Relaxed surfaces of V4Mg2B9 (P-3m1)

Miller indices refer to the conventional cell with roughly a = 3.0 Å, c = 35.5 Å. A slab's termination, or an adsorbate's site, needn't be the most stable one. Unless it was free, the lattice is the bulk crystal's, which may come from another functional.

A (01-18) slab (90 B, 20 Mg and 40 V atoms), relaxed in r2SCAN with the first 60 atoms held:
150
Lattice="2.999 0 0 0 41.1018 0 0 0 27.1514" pbc="T T F"
B 1.5 4.717 11.631
V 0 6.43 11.632
B 1.5 8.218 11.587
Mg 0 13.307 11.616
B 1.5 35.412 11.708
V 0 37.145 11.697
B 1.5 38.883 11.682
B 1.5 25.003 11.787
V 0 26.742 11.771
B 1.5 28.471 11.762
Mg 1.5 10.616 12.189
B 0 8.642 12.342
B 0 1.689 12.402
B 0 39.321 12.429
V 1.5 41.055 12.416
B 0 28.909 12.508
V 1.5 30.646 12.494
B 0 32.379 12.482
B 0 21.956 12.568
Mg 1.5 19.983 12.721
B 1.5 2.128 13.149
V 0 3.856 13.139
B 1.5 5.595 13.124
B 1.5 32.817 13.229
V 0 34.555 13.214
B 1.5 36.288 13.202
Mg 0 17.292 13.295
B 1.5 22.38 13.323
V 0 24.169 13.279
B 1.5 25.881 13.279
B 0 9.531 13.828
B 0 6.03 13.872
V 1.5 7.742 13.872
Mg 1.5 14.62 13.857
B 0 36.725 13.949
V 1.5 38.458 13.938
B 0 40.196 13.922
B 0 26.316 14.028
V 1.5 28.055 14.012
B 0 29.784 14.003
Mg 0 11.929 14.43
B 1.5 3.002 14.643
B 1.5 9.955 14.583
V 0 1.266 14.657
B 1.5 30.222 14.749
V 0 31.958 14.735
B 1.5 33.692 14.723
B 1.5 40.634 14.67
B 1.5 23.269 14.809
Mg 0 21.295 14.962
B 0 3.441 15.39
V 1.5 5.169 15.38
B 0 6.908 15.365
B 0 37.601 15.443
Mg 1.5 18.605 15.536
V 1.5 25.482 15.52
B 0 27.194 15.52
B 0 34.13 15.47
V 1.5 35.868 15.455
B 0 23.693 15.564
B 1.5 25.947 7.327
V 0 24.387 7.486
Mg 1.5 17.678 7.701
B 0 26.494 7.839
B 0 19.489 8.082
B 0 29.812 8.057
V 1.5 28.147 8.171
Mg 0 14.785 8.426
B 1.5 30.355 8.533
B 1.5 19.94 8.6
B 1.5 23.279 8.693
B 1.5 3.16 8.801
B 1.5 33.681 8.772
V 0 21.539 8.949
V 0 32.002 8.876
B 0 3.469 9.214
Mg 1.5 12.01 9.173
B 0 34.227 9.249
B 0 6.779 9.434
V 1.5 5.189 9.541
B 0 23.725 9.513
B 0 27.217 9.511
B 0 37.57 9.484
V 1.5 25.48 9.574
V 1.5 35.885 9.585
Mg 0 9.211 9.762
B 1.5 7.325 9.997
B 1.5 38.112 9.976
B 1.5 0.332 10.192
B 1.5 31.092 10.224
B 1.5 20.701 10.314
B 1.5 27.637 10.274
V 0 29.365 10.294
V 0 39.763 10.307
Mg 0 18.682 10.358
B 0 0.847 10.772
V 1.5 2.537 10.927
B 0 4.262 10.866
Mg 1.5 15.971 10.905
B 0 34.982 10.934
V 1.5 22.866 11.037
B 0 24.574 11.038
B 0 31.524 10.99
V 1.5 33.252 11.009
B 0 21.076 11.078
B 1.5 7.337 16.113
V 0 9.045 16.114
B 1.5 10.835 16.074
V 0 39.761 16.142
B 1.5 0.387 16.161
Mg 0 15.94 16.247
V 0 29.374 16.224
B 1.5 38.031 16.217
B 1.5 27.649 16.285
B 1.5 31.064 16.38
B 0 11.211 16.837
Mg 1.5 13.229 16.793
V 1.5 33.25 16.844
B 0 0.819 16.927
V 1.5 2.547 16.857
B 0 4.274 16.878
B 0 31.579 16.959
B 0 24.586 17.154
B 0 34.901 17.175
Mg 1.5 22.7 17.389
B 1.5 4.695 17.64
V 0 6.431 17.577
B 1.5 8.186 17.639
V 0 26.722 17.611
V 0 37.128 17.566
B 1.5 25.132 17.717
B 1.5 35.443 17.668
B 1.5 28.442 17.937
B 1.5 38.787 17.903
Mg 0 19.901 17.978
V 1.5 10.372 18.202
V 1.5 41.011 18.276
B 0 28.751 18.35
B 0 39.332 18.38
B 0 8.632 18.458
B 0 1.556 18.619
B 0 11.971 18.552
Mg 1.5 17.126 18.725
V 0 3.764 18.98
B 1.5 2.099 19.094
B 1.5 12.422 19.069
B 1.5 5.417 19.313
Mg 0 14.233 19.45
V 1.5 7.524 19.665
B 0 5.964 19.824

A (01-17) slab (90 B, 20 Mg and 40 V atoms), relaxed in r2SCAN with the first 54 atoms held:
150
Lattice="2.999 0 0 -1.4995 39.8519 0 0 0 26.5411" pbc="T T F"
B 0 2.194 11.124
Mg 1.5 11.118 11.413
B 0 32.041 11.388
B 0 9.139 11.455
V 1.5 33.777 11.471
B 0 35.508 11.557
B 1.5 25.505 11.82
B 1.5 2.589 11.894
V 0 27.243 11.902
V 0 4.315 11.982
B 1.5 28.969 11.99
B 1.5 6.053 12.064
B 1.5 35.902 12.327
B 0 22.419 12.429
V 0 37.633 12.413
Mg 1.5 20.44 12.471
B 1.5 39.369 12.496
B 0 6.445 12.836
B 0 29.364 12.76
V 1.5 31.099 12.844
V 1.5 8.155 12.932
Mg 0 17.721 12.892
B 0 32.831 12.929
B 0 9.942 12.988
B 1.5 22.8 13.207
Mg 1.5 15.022 13.303
V 0 24.588 13.263
B 0 39.764 13.266
V 0 1.644 13.351
B 1.5 3.378 13.435
B 1.5 26.298 13.36
Mg 0 12.303 13.724
B 1.5 33.226 13.7
B 1.5 10.324 13.766
V 0 34.962 13.782
B 1.5 36.693 13.868
B 0 26.69 14.132
B 0 3.774 14.205
V 1.5 28.427 14.214
V 1.5 5.5 14.293
B 0 30.153 14.302
B 0 7.238 14.375
B 0 37.087 14.639
B 1.5 23.604 14.741
V 1.5 38.818 14.724
B 1.5 0.702 14.807
Mg 0 21.625 14.782
B 1.5 7.63 15.147
B 1.5 30.549 15.072
V 0 9.339 15.243
Mg 1.5 18.906 15.203
V 0 32.284 15.155
B 1.5 34.016 15.24
B 1.5 11.127 15.3
Mg 1.5 18.413 7.336
B 1.5 26.676 7.421
V 0 25.111 7.492
B 1.5 3.879 7.619
B 0 20.2 7.813
Mg 0 15.484 7.878
B 1.5 37.053 7.928
B 0 27.194 7.964
V 0 35.493 7.991
B 0 4.159 8.052
Mg 1.5 12.641 8.39
B 1.5 20.623 8.355
V 1.5 28.819 8.386
B 0 30.478 8.354
V 1.5 5.849 8.482
B 0 7.436 8.465
B 0 37.566 8.471
B 1.5 23.946 8.637
V 0 22.198 8.792
B 1.5 31.002 8.848
B 1.5 0.989 8.858
Mg 0 9.848 8.903
V 1.5 39.188 8.892
B 1.5 7.954 9.041
B 1.5 34.323 9.138
V 0 32.583 9.296
B 0 1.467 9.457
B 0 24.347 9.481
V 1.5 26.092 9.639
V 1.5 3.133 9.709
B 0 4.858 9.749
B 0 27.828 9.674
Mg 0 19.276 10.041
B 0 34.733 9.986
B 1.5 21.287 10.11
V 1.5 36.467 10.143
B 0 38.208 10.184
Mg 1.5 16.551 10.423
B 1.5 5.266 10.533
B 1.5 28.208 10.46
V 0 29.919 10.581
B 1.5 31.653 10.593
V 0 6.99 10.68
B 1.5 8.741 10.657
Mg 0 13.84 10.851
B 0 21.618 10.894
V 1.5 23.408 10.95
B 1.5 38.587 10.971
V 1.5 0.465 11.08
B 0 25.114 11.05
B 0 24.003 15.538
V 1.5 25.753 15.515
B 0 1.092 15.598
V 1.5 2.815 15.628
B 0 4.542 15.736
B 0 27.479 15.662
Mg 0 16.21 15.759
B 0 34.395 16.034
V 1.5 36.116 16.028
B 0 11.461 16.083
Mg 1.5 13.477 16.146
B 0 37.841 16.179
B 1.5 27.887 16.447
B 1.5 4.924 16.523
V 0 29.61 16.492
V 0 6.658 16.556
B 1.5 8.403 16.714
B 1.5 31.283 16.748
V 1.5 0.124 17.013
B 1.5 38.225 16.969
B 0 24.789 17.155
B 0 1.804 17.259
Mg 1.5 22.892 17.286
V 1.5 33.422 17.327
V 1.5 10.553 17.401
B 0 31.756 17.353
B 0 8.806 17.557
Mg 0 20.071 17.712
B 1.5 25.306 17.73
V 0 26.894 17.714
V 0 3.94 17.814
B 0 12.131 17.834
B 0 35.045 17.765
B 1.5 2.287 17.853
B 1.5 28.582 18.146
B 1.5 5.563 18.236
V 0 37.2 18.233
Mg 1.5 17.264 18.296
B 1.5 35.548 18.26
B 1.5 12.555 18.374
B 0 28.861 18.58
B 1.5 38.909 18.642
V 1.5 7.644 18.704
B 0 6.08 18.778
Mg 0 14.34 18.853
B 0 39.198 19.069

A (01-17) slab (90 B, 20 Mg and 40 V atoms), relaxed in r2SCAN with the first 60 atoms held:
150
Lattice="2.999 0 0 -1.4995 39.8519 0 0 0 26.1953" pbc="T T F"
B 0 21.615 10.896
V 1.5 0.459 11.04
Mg 0 13.837 10.992
V 1.5 23.403 10.952
B 0 25.113 11.048
B 1.5 38.579 10.955
B 0 2.194 11.124
Mg 1.5 11.118 11.413
B 0 32.041 11.388
B 0 9.139 11.455
V 1.5 33.777 11.471
B 0 35.508 11.557
B 1.5 25.505 11.82
B 1.5 2.589 11.894
V 0 27.243 11.902
V 0 4.315 11.982
B 1.5 28.969 11.99
B 1.5 6.053 12.064
B 1.5 35.902 12.327
B 0 22.419 12.429
V 0 37.633 12.413
Mg 1.5 20.44 12.471
B 1.5 39.369 12.496
B 0 6.445 12.836
B 0 29.364 12.76
V 1.5 31.099 12.844
V 1.5 8.155 12.932
Mg 0 17.721 12.892
B 0 32.831 12.929
B 0 9.942 12.988
B 1.5 22.8 13.207
Mg 1.5 15.022 13.303
V 0 24.588 13.263
B 0 39.764 13.266
V 0 1.644 13.351
B 1.5 3.378 13.435
B 1.5 26.298 13.36
Mg 0 12.303 13.724
B 1.5 33.226 13.7
B 1.5 10.324 13.766
V 0 34.962 13.782
B 1.5 36.693 13.868
B 0 26.69 14.132
B 0 3.774 14.205
V 1.5 28.427 14.214
V 1.5 5.5 14.293
B 0 30.153 14.302
B 0 7.238 14.375
B 0 37.087 14.639
B 1.5 23.604 14.741
V 1.5 38.818 14.724
B 1.5 0.702 14.807
Mg 0 21.625 14.782
B 1.5 7.63 15.147
B 1.5 30.549 15.072
V 0 9.339 15.243
Mg 1.5 18.906 15.203
V 0 32.284 15.155
B 1.5 34.016 15.24
B 1.5 11.127 15.3
Mg 1.5 18.407 7.335
B 1.5 26.667 7.422
V 0 25.105 7.491
B 1.5 3.879 7.614
B 0 20.192 7.817
B 1.5 33.688 7.773
Mg 0 15.483 7.893
B 1.5 36.974 7.92
B 0 4.155 8.049
B 0 27.186 7.966
V 0 35.27 7.953
B 0 30.458 8.337
B 1.5 20.615 8.359
V 1.5 28.815 8.379
B 0 37.503 8.429
V 1.5 5.846 8.481
B 0 7.434 8.467
Mg 1.5 12.674 8.482
B 1.5 23.941 8.639
B 1.5 0.964 8.841
V 0 22.193 8.794
Mg 0 9.85 8.911
B 1.5 30.985 8.852
V 1.5 39.132 8.858
B 1.5 7.952 9.041
V 0 32.654 9.143
B 1.5 34.36 9.31
B 0 1.445 9.441
B 0 24.342 9.482
V 1.5 26.087 9.638
V 1.5 3.119 9.698
B 0 4.852 9.747
B 0 27.826 9.671
Mg 0 19.266 10.043
B 1.5 21.283 10.112
B 0 34.766 10.054
V 1.5 36.469 10.157
B 0 38.184 10.161
Mg 1.5 16.534 10.432
B 1.5 5.26 10.532
B 1.5 28.21 10.457
V 0 29.93 10.566
B 1.5 31.659 10.57
V 0 6.989 10.679
B 1.5 8.74 10.657
B 0 24.002 15.538
V 1.5 25.754 15.516
B 0 1.084 15.625
V 1.5 2.812 15.63
B 0 4.533 15.739
B 0 27.482 15.663
Mg 0 16.209 15.763
B 0 34.411 16.034
V 1.5 36.125 16.039
B 0 11.46 16.084
B 0 37.829 16.142
Mg 1.5 13.476 16.152
B 1.5 27.891 16.448
B 1.5 4.916 16.524
V 0 29.623 16.498
V 0 6.656 16.557
B 1.5 8.4 16.714
B 1.5 31.298 16.754
B 1.5 38.235 16.885
V 1.5 0.088 17.052
B 0 24.791 17.154
B 0 1.758 17.344
Mg 1.5 22.893 17.285
V 1.5 33.462 17.337
V 1.5 10.55 17.401
B 0 31.778 17.355
B 0 8.802 17.557
Mg 0 20.068 17.713
B 1.5 25.309 17.729
V 0 26.897 17.714
V 0 3.927 17.816
B 0 12.128 17.836
B 0 35.091 17.767
B 1.5 2.285 17.858
B 1.5 28.588 18.146
B 1.5 5.557 18.229
V 0 37.325 18.242
Mg 1.5 17.259 18.302
B 1.5 35.62 18.275
B 1.5 12.55 18.378
B 1.5 38.907 18.423
B 0 28.864 18.581
V 1.5 7.638 18.704
B 0 6.076 18.774
Mg 0 14.335 18.86
